Relaxed structures: Pnma BaCO3(001) on Pmc21 AlGaN2(010) [wurtzite (10-10)]

1 cell of BaCO3(001) on 2 of AlGaN2(010), with [010] along [001]; the film is strained by +0.2% and −4.4% in the plane and +2.4% along its normal. The learned potential PET-MAD placed the film on the substrate, for up to three pairs of terminations. DFT then relaxed up to 6 Å on each side of the interface, with the rest of the substrate held and the rest of the film rigid, and the same atoms of each slab alone.

The interface (16 Al, 10 Ba, 10 C, 16 Ga, 32 N and 30 O atoms), relaxed in r2SCAN+rVV10:
114
Lattice="0 5.0877 0 -6.2829 0 0 0 0 56" pbc="T T F"
N -3.141 1.965 6.522
N 0 1.965 6.522
Ga -3.142 0.17 6.736
Ga 0 0.17 6.736
Al -4.711 2.531 7.285
Al -1.57 2.531 7.285
N -4.712 4.422 7.391
N -1.57 4.422 7.391
N -4.713 1.895 9.126
N -1.571 1.895 9.126
Al -4.712 0.012 9.21
Al -1.571 0.012 9.21
N -3.142 4.499 10.036
N 0 4.499 10.036
Ga -3.142 2.53 10.054
Ga -0.001 2.53 10.054
Ga -3.142 0.002 11.894
Ga 0 0.002 11.894
N -3.142 1.963 11.923
N 0 1.963 11.923
Al -4.712 2.544 12.795
Al -1.571 2.544 12.795
N -4.712 4.433 12.832
N -1.571 4.433 12.832
Al -4.712 0 14.597
Al -1.571 0 14.597
N -4.712 1.889 14.56
N -1.571 1.889 14.56
Ga -3.142 2.546 15.498
Ga 0 2.546 15.498
N -3.142 4.507 15.469
N 0 4.507 15.469
Ga -3.142 0.002 17.329
Ga 0 0.002 17.329
N -3.142 1.963 17.358
N 0 1.963 17.358
Al -4.712 2.544 18.23
Al -1.571 2.544 18.23
N -4.712 4.433 18.267
N -1.571 4.433 18.267
Al -4.712 0 20.032
Al -1.571 0 20.032
N -4.712 1.889 19.995
N -1.571 1.889 19.995
Ga -3.142 2.546 20.933
Ga 0 2.546 20.933
N -3.142 4.507 20.904
N 0 4.507 20.904
N -6.279 1.962 22.81
N -3.146 1.957 22.795
Ga -6.271 5.085 22.763
Ga -3.161 5.083 22.758
Al -1.583 2.551 23.647
N -1.578 4.433 23.634
Al -4.7 2.558 23.666
N -4.714 4.445 23.704
Al -1.594 5.063 25.402
N -4.692 1.882 25.488
N -1.591 1.876 25.469
Al -4.71 5.07 25.55
Ga -6.278 2.672 26.132
N -0.044 4.495 26.248
Ga -3.148 2.647 26.348
N -3.12 4.503 26.274
O -2.804 2.274 28.377
Ba -1.647 4.885 28.558
O -5.893 1.217 29.281
O -5.953 3.434 29.34
C -2.956 2.316 29.686
C -5.966 2.308 29.932
O -2.978 3.43 30.304
O -2.971 1.228 30.352
O -6.025 2.278 31.242
Ba -4.995 4.853 31.412
Ba -1.913 2.293 32.829
O -0.911 4.808 33.06
O -3.804 0.8 33.817
O -4.245 3.712 33.803
C -0.872 4.799 34.352
C -4.017 4.798 34.458
O -0.666 0.8 34.995
O -1.097 3.712 35.008
O -4.039 4.802 35.757
Ba -5.055 2.274 35.964
Ba -1.875 4.802 37.413
O -2.89 2.279 37.62
O -6.271 1.193 38.383
O -5.822 3.366 38.367
C -2.915 2.279 38.919
C -6.058 2.282 39.024
O -3.121 1.188 39.558
O -2.69 3.365 39.575
O -6.031 2.281 40.323
Ba -5.015 4.805 40.531
Ba -1.912 2.276 41.979
O -0.898 4.801 42.185
O -3.804 0.8 42.949
O -4.245 3.712 42.935
C -0.872 4.799 43.484
C -4.017 4.798 43.59
O -0.666 0.8 44.127
O -1.097 3.712 44.139
O -4.047 4.803 44.881
Ba -5.053 2.286 45.103
Ba -1.872 4.838 46.543
O -2.87 2.291 46.752
O -6.069 1.179 47.547
O -6.053 3.4 47.538
C -2.93 2.297 48.057
C -6.025 2.291 48.198
O -2.958 1.182 48.68
O -2.937 3.419 48.67
O -5.883 2.294 49.472
Ba -4.939 4.835 49.467

The strained slab of Pnma BaCO3(001) alone (10 Ba, 10 C and 30 O atoms), relaxed in r2SCAN+rVV10:
50
Lattice="0 5.0877 0 -6.2829 0 0 0 0 34.56" pbc="T T F"
O -2.756 2.303 6.788
Ba -1.807 4.843 6.782
O -6.091 1.185 7.564
O -6.081 3.425 7.574
C -2.878 2.299 8.064
C -6.074 2.302 8.186
O -2.91 1.183 8.715
O -2.903 3.409 8.724
O -6.026 2.296 9.492
Ba -5.016 4.846 9.697
Ba -1.905 2.288 11.15
O -0.899 4.807 11.368
O -3.805 0.801 12.126
O -4.246 3.714 12.111
C -0.873 4.801 12.661
C -4.018 4.799 12.766
O -0.668 0.801 13.303
O -1.098 3.714 13.316
O -4.04 4.803 14.065
Ba -5.056 2.276 14.273
Ba -1.876 4.804 15.721
O -2.891 2.281 15.928
O -6.272 1.195 16.692
O -5.824 3.367 16.675
C -2.916 2.281 17.227
C -6.059 2.284 17.332
O -3.122 1.19 17.867
O -2.692 3.366 17.883
O -6.032 2.282 18.631
Ba -5.016 4.807 18.839
Ba -1.913 2.278 20.287
O -0.899 4.803 20.494
O -4.246 3.714 21.243
O -3.805 0.801 21.258
C -0.873 4.801 21.793
C -4.018 4.799 21.898
O -0.668 0.801 22.435
O -1.098 3.714 22.448
O -4.048 4.804 23.19
Ba -5.054 2.288 23.412
Ba -1.873 4.84 24.852
O -2.871 2.293 25.061
O -6.054 3.401 25.846
O -6.07 1.181 25.855
C -2.931 2.299 26.366
C -6.026 2.293 26.506
O -2.959 1.184 26.988
O -2.938 3.421 26.978
O -5.884 2.296 27.78
Ba -4.94 4.837 27.775
